Relaxed point defects in Zn2Mo3O8 (R-3m)

Each is one defect in a periodic cell, named by the atoms that it adds and removes. Nearby atoms may have rearranged, and its site needn't be the most stable one. Unless it was free, the lattice is the bulk crystal's, which may come from another functional.

One interstitial Zn atom (Mo42O112Zn29, charge +2), loosely relaxed in r2SCAN:
183
Lattice="-2.8834 -8.3237 10.4088 -8.6502 -1.6647 -10.4088 5.7668 -6.6589 -10.4088" pbc="T T T"
O -2.881 -8.324 -17.086
Zn -2.875 -8.324 -15.16
O -4.37 -9.188 -14.27
O -1.377 -9.193 -14.272
O -2.879 -6.603 -14.265
O -2.881 -11.653 -14.142
O -5.768 -6.66 -14.139
O 0 -6.658 -14.139
Mo -4.491 -10.735 -13.052
Mo -5.761 -8.512 -13.05
Mo -1.299 -10.724 -13.031
Mo -0.013 -8.494 -13.031
Mo -4.161 -5.739 -13.046
Mo -1.602 -5.727 -13.047
O -4.272 -12.454 -12.048
O -2.884 -10.048 -12.044
O -4.387 -7.457 -12.04
O -1.39 -7.463 -12.041
O 1.38 -7.451 -12.041
O -5.771 -5.055 -12.041
O -5.765 -9.994 -11.592
O -0.018 -9.978 -11.581
O -2.884 -4.994 -11.587
Zn -5.767 -13.321 -11.161
Zn -2.895 -8.318 -11.156
Zn 2.885 -8.272 -11.17
Zn -5.763 -3.324 -11.154
Zn -5.755 -9.993 -9.662
Zn -2.881 -4.996 -9.655
Zn -0.042 -9.961 -9.647
O -5.765 -13.318 -9.23
O -2.885 -8.318 -9.225
O 2.886 -8.303 -9.237
O -5.76 -3.33 -9.224
O 1.552 -10.883 -8.942
O -4.38 -15.85 -8.775
O -2.879 -13.259 -8.777
O -4.264 -10.855 -8.777
O -1.504 -10.853 -8.775
O -7.26 -10.848 -8.776
O -5.767 -8.264 -8.773
O -0.001 -8.249 -8.775
O -7.143 -5.861 -8.776
O -4.378 -5.86 -8.769
O -1.383 -5.858 -8.771
O 1.394 -5.856 -8.774
O 4.38 -5.859 -8.778
O -8.645 -3.258 -8.775
O -2.883 -3.267 -8.77
Mo -5.758 -14.796 -7.77
Mo -7.047 -12.584 -7.771
Mo -4.488 -12.574 -7.771
Mo -1.298 -12.581 -7.786
Mo -2.89 -9.8 -7.767
Mo 2.884 -9.77 -7.775
Mo -7.352 -7.588 -7.786
Mo -4.16 -7.578 -7.765
Mo -1.607 -7.576 -7.766
Mo 1.601 -7.565 -7.786
Mo 4.173 -7.564 -7.786
Mo -5.757 -4.808 -7.766
Mo -0.005 -4.808 -7.766
Mo -7.04 -2.585 -7.765
Mo -4.481 -2.597 -7.765
O -2.882 -11.652 -6.679
O -5.77 -6.66 -6.675
O 0.004 -6.662 -6.675
O -7.155 -14.127 -6.553
O -4.369 -14.118 -6.552
O -5.77 -11.71 -6.552
O 0.02 -11.686 -6.592
O 1.481 -9.154 -6.592
O 4.287 -9.155 -6.592
O -8.67 -6.692 -6.592
O -1.376 -14.112 -6.546
O -7.274 -9.119 -6.545
O -4.281 -9.125 -6.547
O -1.492 -9.125 -6.549
O -2.883 -6.715 -6.535
O 2.886 -6.733 -6.545
O -7.156 -4.134 -6.549
O -4.372 -4.135 -6.535
O -1.391 -4.135 -6.536
O 1.394 -4.14 -6.547
O -5.759 -1.72 -6.545
Zn -2.877 -14.977 -5.656
Zn -5.776 -9.99 -5.656
Zn 2.89 -4.999 -5.656
Zn -0.009 -9.982 -5.649
Zn -8.643 -4.988 -5.649
Zn -2.881 -4.996 -5.624
Zn -8.657 -11.663 -4.753
Zn 2.884 -11.654 -4.782
Zn -2.888 -11.645 -4.753
Zn -5.777 -6.667 -4.759
Zn 0.011 -6.662 -4.759
Zn -2.886 -1.654 -4.759
O -0.001 -14.922 -3.862
O -7.164 -12.519 -3.856
O -4.377 -12.507 -3.855
O -1.393 -12.506 -3.863
O 1.392 -12.512 -3.874
O -8.658 -9.936 -3.864
O -2.885 -9.913 -3.864
O 2.883 -9.933 -3.873
O -10.044 -7.52 -3.874
O -7.262 -7.521 -3.859
O 1.492 -7.523 -3.859
O 1.375 -2.537 -3.863
O -4.287 -7.49 -3.816
O -1.481 -7.489 -3.815
O -5.748 -4.961 -3.817
O -0.021 -4.96 -3.817
O -4.346 -2.53 -3.815
O -1.424 -2.532 -3.817
O -5.769 -9.988 -3.731
O -0.003 -9.984 -3.733
O -2.885 -4.994 -3.687
Mo -1.283 -14.049 -2.643
Mo 1.283 -14.049 -2.645
Mo -5.775 -11.84 -2.638
Mo 0.006 -11.838 -2.644
Mo -9.936 -9.058 -2.645
Mo -7.378 -9.07 -2.643
Mo -4.172 -9.081 -2.623
Mo -1.599 -9.079 -2.623
Mo 1.607 -9.071 -2.641
Mo -2.885 -6.875 -2.633
Mo -8.66 -6.846 -2.642
Mo -4.514 -4.053 -2.634
Mo -1.255 -4.054 -2.633
Mo 1.298 -4.067 -2.622
Mo 0.011 -1.839 -2.623
O -2.883 -13.384 -1.633
O 2.884 -13.382 -1.64
O -10.147 -10.791 -1.635
O -7.154 -10.787 -1.633
O -4.38 -10.787 -1.631
O -1.391 -10.789 -1.636
O 1.385 -10.791 -1.637
O -5.772 -8.396 -1.634
O 0.002 -8.396 -1.633
O -7.275 -5.793 -1.632
O 1.502 -5.795 -1.633
O -1.38 -0.793 -1.635
O -4.214 -5.761 -1.465
O -1.556 -5.76 -1.463
O -2.885 -3.455 -1.466
O 0.003 -13.314 -1.185
O -8.657 -8.324 -1.184
O -2.886 -8.343 -1.172
O 0.016 -3.321 -1.171
Zn -5.81 -6.685 -0.762
Zn 0.038 -6.683 -0.76
Zn -2.886 -11.66 -0.748
Zn -2.89 -4.982 0
Zn 0.005 -13.306 0.745
Zn -8.657 -8.331 0.745
Zn -2.882 -8.368 0.761
Zn 0.041 -3.306 0.762
O -2.886 -11.657 1.183
O -5.783 -6.667 1.172
O 0.017 -6.669 1.173
O -2.884 -6.527 1.465
O -1.555 -4.225 1.465
O 0.001 -11.585 1.632
O -7.153 -9.187 1.634
O -4.384 -9.194 1.634
O -1.38 -9.195 1.632
Mo -4.166 -10.922 2.642
Mo -1.6 -10.922 2.641
Mo -5.777 -8.15 2.622
Mo 0.013 -8.153 2.622
Mo -4.513 -5.934 2.634
Mo -1.254 -5.935 2.633
O -5.764 -9.986 3.734
O 0 -9.989 3.73
O -2.883 -4.993 3.688
O -4.343 -7.457 3.817
O -1.422 -7.458 3.815
O -2.883 -10.05 3.86
Zn -2.882 -8.336 4.758
O -2.886 -8.327 6.674
